Relaxed structures from a DFT study of one He atom in amorphous silicon oxycarbide with 9% C and no H (modelled as Si42C10O64)

They can include metastable forms, forms that only their symmetry keeps from distorting, and reference structures, such as a clean host or a free molecule. Many lattices were held, and may come from another functional. Learned potentials proposed many of the starting structures, and made any amorphous part.

A cell of the film with one added He (10 C, 1 He, 64 O and 42 Si atoms), relaxed in r2SCAN+rVV10:
117
Lattice="11.7218 -0.2661 -0.0354 -0.2665 11.6506 -0.3247 -0.0356 -0.3248 11.7668" pbc="T T T"
Si 9.348 10.246 -0.111
He 1.38 4.999 0.331
O 9.822 6.553 0.361
O 7.287 6.34 0.943
Si 1.514 8.663 0.965
Si 8.968 3.233 1.124
O 10.19 2.162 1.183
O 1.463 10.218 1.385
Si 6.446 1.568 1.507
O 2.939 8.044 1.514
O 9.252 10.093 1.505
Si 1.718 0.159 1.551
Si 8.807 6.281 1.629
O 0.252 7.971 1.709
O 7.626 2.61 1.755
O 6.925 0.131 2.058
O 0.387 0.861 2.132
O 2.931 0.844 2.308
Si 11.166 1.827 2.405
O 5.18 2.032 2.393
C 9.211 4.6 2.427
O 0.118 3.548 2.828
C 9.247 7.551 2.903
Si 8.682 9.42 2.88
Si 11.124 7.445 3.033
O 7.048 9.669 3.012
Si 3.317 8.023 3.095
Si 6.25 11.089 3.146
Si 4.163 1.126 3.28
O 4.627 11.332 3.264
Si 10.881 4.464 3.419
O 11.544 5.935 3.529
O 10.14 1.381 3.572
O 4.791 8.449 3.623
O 2.959 6.588 3.75
O 2.414 9.148 3.754
O 6.845 7.048 3.908
O 9.24 10.294 4.14
Si 8.484 4.005 4.179
O -0.14 8.797 4.173
O 1.123 11.22 4.283
O 7.622 2.639 4.36
Si 8.375 6.858 4.446
O 3.719 1.99 4.588
Si 1.173 9.626 4.596
O 7.015 0.165 4.84
Si 5.714 7.802 4.79
C 10.172 3.77 4.997
Si 10.444 1.983 5.057
O 0.291 1.874 5.334
O 2.826 4.53 5.264
Si 3.122 6.128 5.31
O 5.335 3.933 5.351
Si 7.584 1.5 5.536
C 8.014 5.294 5.49
O 8.985 7.942 5.473
Si 3.845 3.289 5.559
Si 9.393 10.917 5.635
Si 0.755 0.411 5.821
C 4.853 6.626 5.898
O 6.535 8.741 5.884
O 10.972 10.875 5.991
Si 6.094 5.193 6.09
C 9.271 1.067 6.157
O 1.45 9.464 6.169
O 2.053 6.929 6.279
Si 9.561 4.548 6.573
Si 8.022 8.591 6.589
O 6.671 2.09 6.752
O 8.592 10.08 6.8
O 1.722 0.608 7.08
O 3.533 2.88 7.096
Si 2.026 8.339 7.149
O 10.856 5.26 7.365
O 3.596 8.65 7.516
Si 4.59 7.372 7.596
O 8.221 7.484 7.774
Si 9.679 1.655 7.863
C 6.254 4.875 7.929
Si 7.033 3.153 7.952
C 8.89 3.379 7.962
O 1.341 4.087 8.032
O 11.315 1.575 8.059
Si 2.679 3.241 8.439
O 3.773 6.224 8.434
Si 0.972 1.016 8.456
O 5.941 7.559 8.494
O 1.118 8.418 8.479
Si 0.144 5.015 8.615
Si 7.203 6.447 8.552
O 0.433 11.324 8.999
O 9.066 0.762 9.085
Si 4.757 5.147 9.144
O 2.061 1.954 9.204
O 6.458 2.412 9.289
O 1.003 6.097 9.443
O 3.765 3.906 9.459
Si 9.203 4.05 9.706
O 10.838 4.181 9.734
Si 0.618 7.615 9.789
O 10.724 7.364 9.904
C 8.184 5.773 10.015
O 5.392 5.865 10.498
Si 9.454 0.999 10.667
Si 9.384 7.028 10.748
O 11.077 0.942 10.793
Si 6.861 2.499 10.846
Si 0.289 -0.116 10.872
C 8.708 2.717 11.009
O 1.358 8.127 11.134
O 8.725 8.512 11.053
O 10.877 10.051 11.168
Si 6.774 5.416 11.262
O 8.876 -0.342 11.458
O 6.351 3.872 11.536
O 1.642 0.125 11.723
O 6.179 1.265 11.661

A cell of the film with one added He (10 C, 1 He, 64 O and 42 Si atoms), relaxed in r2SCAN+rVV10:
117
Lattice="11.7218 -0.2661 -0.0354 -0.2665 11.6506 -0.3247 -0.0356 -0.3248 11.7668" pbc="T T T"
Si 9.347 10.253 -0.113
O 9.822 6.564 0.357
O 7.288 6.35 0.94
Si 1.514 8.671 0.963
Si 8.966 3.243 1.123
O 10.183 2.167 1.185
O 1.455 10.224 1.389
Si 6.444 1.58 1.507
O 2.943 8.058 1.51
O 9.254 10.1 1.503
Si 1.717 0.164 1.55
Si 8.809 6.29 1.625
O 0.256 7.971 1.706
O 7.62 2.627 1.753
O 6.927 0.145 2.06
O 0.387 0.872 2.127
O 2.93 0.847 2.307
Si 11.165 1.835 2.403
O 5.176 2.04 2.392
C 9.211 4.61 2.426
O 0.117 3.558 2.822
C 9.249 7.559 2.9
Si 8.684 9.427 2.878
Si 11.126 7.452 3.03
O 7.05 9.678 3.009
Si 3.321 8.034 3.091
Si 6.252 11.099 3.145
Si 4.161 1.132 3.28
O 4.629 11.341 3.263
Si 10.881 4.472 3.419
O 11.544 5.943 3.533
O 10.144 1.386 3.573
O 4.796 8.457 3.619
O 2.963 6.598 3.745
O 2.421 9.16 3.752
O 6.848 7.054 3.905
O 9.242 10.301 4.138
Si 8.485 4.012 4.178
O -0.136 8.809 4.164
O 1.127 11.232 4.281
O 7.624 2.644 4.359
Si 8.378 6.864 4.443
O 3.716 1.998 4.586
Si 1.177 9.637 4.591
O 7.017 0.17 4.842
Si 5.718 7.809 4.786
C 10.173 3.777 4.995
Si 10.447 1.99 5.057
O 0.295 1.884 5.335
O 5.335 3.939 5.349
O 2.826 4.54 5.259
Si 3.124 6.137 5.304
Si 7.586 1.507 5.536
C 8.014 5.3 5.487
O 8.991 7.946 5.471
Si 3.844 3.298 5.556
Si 9.397 10.924 5.634
Si 0.759 0.421 5.819
C 4.855 6.634 5.893
O 6.541 8.747 5.88
O 10.977 10.882 5.988
Si 6.095 5.199 6.087
C 9.273 1.074 6.157
O 1.45 9.472 6.165
O 2.055 6.939 6.274
Si 9.562 4.554 6.571
Si 8.027 8.597 6.586
O 6.672 2.097 6.751
O 8.599 10.085 6.799
O 1.724 0.617 7.08
O 3.53 2.889 7.094
Si 2.027 8.348 7.144
O 10.856 5.267 7.364
O 3.597 8.659 7.509
Si 4.592 7.381 7.591
O 8.224 7.489 7.772
Si 9.679 1.661 7.864
C 6.254 4.883 7.926
Si 7.034 3.161 7.951
C 8.89 3.386 7.96
O 1.341 4.096 8.032
O 11.315 1.583 8.06
Si 2.679 3.249 8.438
O 3.774 6.234 8.43
Si 0.973 1.025 8.456
Si 7.204 6.454 8.549
O 5.943 7.567 8.489
O 1.119 8.425 8.474
Si 0.144 5.023 8.615
O 0.433 11.333 8.997
O 9.066 0.77 9.086
Si 4.757 5.156 9.141
O 2.061 1.963 9.205
O 6.458 2.42 9.288
O 1.002 6.106 9.443
O 3.766 3.916 9.457
Si 9.202 4.058 9.705
O 10.838 4.19 9.734
Si 0.618 7.625 9.786
O 10.723 7.373 9.899
C 8.184 5.782 10.012
O 5.391 5.875 10.495
Si 9.454 1.007 10.668
Si 9.383 7.037 10.744
O 11.078 0.949 10.796
Si 6.86 2.508 10.845
Si 0.288 -0.11 10.871
C 8.707 2.726 11.008
O 8.723 8.52 11.05
O 1.357 8.139 11.131
He 4.15 9.894 11.217
O 10.875 10.057 11.164
Si 6.774 5.426 11.259
O 8.875 -0.335 11.457
O 6.35 3.882 11.532
O 1.642 0.126 11.721
O 6.177 1.275 11.661

A cell of the film with one added He (10 C, 1 He, 64 O and 42 Si atoms), relaxed in r2SCAN+rVV10:
117
Lattice="11.7218 -0.2661 -0.0354 -0.2665 11.6506 -0.3247 -0.0356 -0.3248 11.7668" pbc="T T T"
Si 9.349 10.248 -0.105
O 9.822 6.556 0.365
O 7.288 6.341 0.949
Si 1.515 8.664 0.969
Si 8.963 3.238 1.133
O 10.173 2.154 1.197
O 1.454 10.216 1.397
Si 6.442 1.579 1.518
O 2.945 8.052 1.516
O 9.258 10.095 1.512
Si 1.716 0.157 1.559
Si 8.81 6.284 1.634
O 0.259 7.96 1.711
O 7.611 2.634 1.762
O 6.934 0.148 2.072
O 0.384 0.863 2.132
O 2.928 0.839 2.32
Si 11.162 1.825 2.412
O 5.171 2.035 2.4
C 9.213 4.604 2.436
O 0.113 3.549 2.825
C 9.252 7.553 2.908
Si 8.686 9.422 2.886
Si 11.129 7.445 3.037
O 7.053 9.674 3.014
Si 3.323 8.028 3.097
Si 6.256 11.095 3.154
Si 4.16 1.125 3.29
O 4.632 11.334 3.267
Si 10.882 4.465 3.427
O 11.546 5.936 3.541
O 10.144 1.377 3.584
O 4.799 8.45 3.625
O 2.964 6.593 3.751
O 2.425 9.155 3.76
O 6.851 7.048 3.911
O 9.243 10.294 4.148
Si 8.486 4.006 4.187
O -0.132 8.803 4.169
O 1.128 11.226 4.289
O 7.626 2.637 4.366
Si 8.381 6.858 4.451
O 3.719 1.988 4.6
Si 1.181 9.631 4.598
Si 5.72 7.802 4.793
O 7.018 0.164 4.852
C 10.175 3.771 5.004
Si 10.448 1.985 5.067
O 0.296 1.878 5.343
O 2.829 4.532 5.265
Si 3.125 6.13 5.31
O 5.337 3.931 5.358
Si 7.588 1.501 5.545
C 8.016 5.294 5.496
O 8.994 7.939 5.481
Si 3.846 3.29 5.565
Si 9.397 10.918 5.643
Si 0.76 0.415 5.828
C 4.857 6.627 5.9
O 6.544 8.74 5.887
O 10.978 10.877 5.995
Si 6.096 5.192 6.095
C 9.274 1.068 6.167
O 1.452 9.466 6.171
O 2.057 6.931 6.279
Si 9.563 4.549 6.58
Si 8.029 8.59 6.595
O 6.673 2.092 6.759
O 8.6 10.079 6.808
O 1.726 0.612 7.088
O 3.532 2.885 7.104
Si 2.028 8.341 7.15
O 10.858 5.262 7.372
O 3.598 8.651 7.516
Si 4.593 7.373 7.597
O 8.226 7.482 7.78
Si 9.681 1.657 7.873
C 6.256 4.876 7.935
Si 7.035 3.154 7.96
C 8.891 3.381 7.97
O 1.342 4.091 8.04
O 11.317 1.58 8.068
He 4.543 0.108 8.423
Si 2.681 3.245 8.447
O 3.775 6.225 8.435
Si 0.974 1.02 8.464
O 5.944 7.559 8.495
O 1.119 8.418 8.48
Si 0.145 5.018 8.623
Si 7.205 6.448 8.557
O 0.433 11.328 9.005
O 9.071 0.765 9.097
Si 4.759 5.15 9.149
O 2.059 1.961 9.213
O 6.46 2.412 9.296
O 3.766 3.911 9.466
O 1.003 6.1 9.452
Si 9.203 4.053 9.714
O 10.839 4.185 9.743
Si 0.619 7.619 9.794
O 10.724 7.368 9.908
C 8.185 5.777 10.021
O 5.393 5.871 10.502
Si 9.457 1.002 10.679
O 11.081 0.945 10.808
Si 9.385 7.032 10.753
Si 0.291 -0.115 10.88
Si 6.861 2.502 10.853
C 8.708 2.721 11.018
O 1.36 8.134 11.138
O 8.725 8.515 11.059
O 10.877 10.052 11.171
Si 6.775 5.42 11.267
O 8.877 -0.34 11.466
O 6.348 3.877 11.537
O 1.645 0.119 11.73
O 6.18 1.269 11.67

A cell of the film with one added He (10 C, 1 He, 64 O and 42 Si atoms), relaxed in r2SCAN+rVV10:
117
Lattice="11.7218 -0.2661 -0.0354 -0.2665 11.6506 -0.3247 -0.0356 -0.3248 11.7668" pbc="T T T"
Si 9.356 10.268 -0.117
O 9.825 6.575 0.353
O 7.291 6.357 0.937
Si 1.519 8.681 0.956
Si 8.96 3.26 1.122
O 10.159 2.164 1.191
O 1.445 10.231 1.387
Si 1.715 0.172 1.55
Si 6.443 1.601 1.501
O 2.95 8.075 1.506
O 9.268 10.115 1.5
Si 8.812 6.303 1.622
O 7.6 2.67 1.747
O 0.265 7.968 1.694
He 4.507 4.913 1.901
O 6.946 0.176 2.062
O 0.381 0.88 2.115
O 2.924 0.85 2.317
Si 11.158 1.84 2.399
O 5.166 2.05 2.376
C 9.217 4.624 2.423
O 0.112 3.563 2.809
C 9.259 7.572 2.896
Si 8.695 9.443 2.874
Si 11.136 7.46 3.022
O 7.062 9.697 2.999
Si 3.329 8.057 3.087
Si 6.266 11.118 3.14
Si 4.164 1.141 3.276
O 4.642 11.355 3.257
Si 10.886 4.482 3.412
O 11.551 5.951 3.528
O 10.149 1.391 3.578
O 4.809 8.468 3.608
O 2.957 6.627 3.746
O 2.443 9.194 3.747
O 6.858 7.066 3.899
O -0.117 8.819 4.149
O 9.251 10.314 4.138
Si 8.491 4.026 4.174
O 1.127 11.249 4.277
O 7.632 2.655 4.352
Si 8.388 6.878 4.439
O 3.726 2.011 4.583
Si 1.189 9.654 4.582
O 7.027 0.182 4.841
Si 5.726 7.822 4.779
C 10.179 3.79 4.991
Si 10.454 2.005 5.058
O 2.835 4.556 5.247
O 0.302 1.9 5.337
O 5.343 3.955 5.343
Si 3.127 6.154 5.3
Si 7.595 1.521 5.533
Si 3.852 3.314 5.548
C 8.021 5.314 5.484
O 9 7.96 5.468
Si 9.403 10.939 5.633
Si 0.764 0.435 5.819
C 4.861 6.65 5.888
O 6.55 8.76 5.872
O 10.982 10.898 5.989
Si 6.101 5.215 6.083
C 9.28 1.089 6.158
O 1.457 9.485 6.156
O 2.06 6.95 6.275
Si 9.569 4.569 6.567
Si 8.034 8.611 6.582
O 6.678 2.115 6.744
O 8.603 10.099 6.796
O 1.732 0.629 7.077
O 3.537 2.909 7.087
Si 2.032 8.363 7.14
O 10.863 5.283 7.358
O 3.602 8.674 7.507
Si 4.597 7.397 7.585
O 8.231 7.504 7.768
Si 9.688 1.677 7.863
Si 7.041 3.176 7.946
C 6.261 4.898 7.923
C 8.898 3.402 7.957
O 1.347 4.112 8.027
O 11.324 1.6 8.058
Si 2.687 3.267 8.432
O 3.781 6.249 8.424
Si 0.982 1.041 8.453
Si 7.21 6.47 8.545
O 5.95 7.583 8.482
O 1.121 8.445 8.469
Si 0.15 5.04 8.609
O 0.442 11.351 8.996
O 9.08 0.786 9.088
Si 4.764 5.173 9.137
O 2.072 1.979 9.198
O 6.467 2.427 9.279
O 1.009 6.124 9.435
O 3.773 3.932 9.451
Si 9.208 4.075 9.702
O 10.844 4.208 9.73
Si 0.624 7.642 9.781
O 10.729 7.389 9.899
C 8.189 5.798 10.008
O 5.396 5.895 10.491
Si 9.465 1.023 10.67
Si 9.389 7.052 10.742
O 11.089 0.967 10.802
Si 6.867 2.52 10.836
Si 0.298 -0.094 10.87
C 8.713 2.742 11.005
O 8.729 8.535 11.049
O 1.368 8.154 11.124
O 10.883 10.071 11.157
Si 6.779 5.44 11.252
O 8.883 -0.32 11.454
O 6.351 3.896 11.513
O 1.653 0.134 11.721
O 6.186 1.286 11.653

A cell of the film with one added He (10 C, 1 He, 64 O and 42 Si atoms), relaxed in r2SCAN+rVV10:
117
Lattice="11.7218 -0.2661 -0.0354 -0.2665 11.6506 -0.3247 -0.0356 -0.3248 11.7668" pbc="T T T"
Si 9.343 10.232 -0.103
He 5.654 9.135 0.246
O 9.816 6.539 0.368
O 7.281 6.325 0.952
Si 1.509 8.65 0.973
Si 8.963 3.222 1.133
O 10.18 2.146 1.193
O 1.453 10.203 1.398
Si 6.443 1.557 1.516
O 2.936 8.032 1.521
O 9.249 10.08 1.513
Si 1.715 0.143 1.558
Si 8.803 6.268 1.637
O 0.25 7.951 1.715
O 7.616 2.607 1.763
O 6.929 0.124 2.07
O 0.385 0.853 2.133
O 2.928 0.826 2.315
Si 11.163 1.815 2.412
O 5.175 2.019 2.399
C 9.208 4.588 2.436
O 0.114 3.538 2.83
C 9.244 7.538 2.911
Si 8.679 9.406 2.889
Si 11.121 7.431 3.04
O 7.046 9.656 3.022
Si 3.314 8.01 3.102
Si 6.25 11.078 3.154
Si 4.159 1.111 3.287
O 4.627 11.32 3.272
Si 10.878 4.452 3.428
O 11.54 5.923 3.543
O 10.142 1.366 3.582
O 4.79 8.432 3.625
O 2.953 6.576 3.758
O 2.416 9.136 3.766
O 6.843 7.032 3.915
O 9.238 10.281 4.149
Si 8.482 3.992 4.188
O -0.142 8.788 4.175
O 1.121 11.209 4.292
O 7.62 2.623 4.367
Si 8.373 6.843 4.454
O 3.715 1.976 4.595
Si 1.172 9.614 4.603
Si 5.711 7.787 4.795
O 7.013 0.15 4.85
C 10.17 3.757 5.005
Si 10.444 1.97 5.066
O 0.291 1.862 5.345
O 2.822 4.516 5.271
Si 3.118 6.113 5.317
O 5.331 3.918 5.359
Si 7.583 1.487 5.545
C 8.01 5.279 5.498
O 8.983 7.927 5.481
Si 3.841 3.275 5.566
Si 9.391 10.903 5.644
Si 0.754 0.399 5.83
C 4.85 6.612 5.904
O 6.533 8.727 5.889
O 10.971 10.862 5.998
Si 6.091 5.178 6.097
C 9.27 1.054 6.166
O 1.444 9.449 6.177
O 2.05 6.914 6.287
Si 9.559 4.534 6.581
Si 8.019 8.577 6.596
O 6.668 2.077 6.759
O 8.59 10.066 6.808
O 1.72 0.594 7.09
O 3.528 2.866 7.104
Si 2.021 8.325 7.156
O 10.854 5.247 7.374
O 3.591 8.636 7.523
Si 4.586 7.358 7.602
O 8.217 7.47 7.782
Si 9.677 1.641 7.873
C 6.251 4.861 7.938
Si 7.031 3.139 7.96
C 8.887 3.366 7.97
O 1.338 4.074 8.042
O 11.313 1.563 8.068
Si 2.676 3.226 8.447
O 3.77 6.21 8.441
Si 0.969 1.003 8.466
O 5.937 7.544 8.501
O 1.113 8.403 8.486
Si 0.141 5.002 8.625
Si 7.199 6.433 8.56
O 0.43 11.309 9.006
O 9.065 0.749 9.096
O 2.059 1.939 9.213
Si 4.753 5.133 9.152
O 6.456 2.396 9.296
O 3.763 3.891 9.466
O 0.999 6.083 9.455
Si 9.199 4.037 9.715
O 10.835 4.168 9.743
Si 0.614 7.602 9.799
O 10.72 7.35 9.913
C 8.179 5.76 10.023
O 5.386 5.852 10.506
Si 9.453 0.985 10.678
O 11.076 0.927 10.806
Si 9.379 7.015 10.756
Si 0.286 -0.134 10.88
Si 6.859 2.484 10.853
C 8.705 2.704 11.017
O 1.355 8.118 11.142
O 8.72 8.498 11.061
O 10.872 10.035 11.175
Si 6.77 5.403 11.27
O 8.872 -0.356 11.466
O 6.347 3.858 11.539
O 1.641 0.102 11.728
O 6.179 1.248 11.668
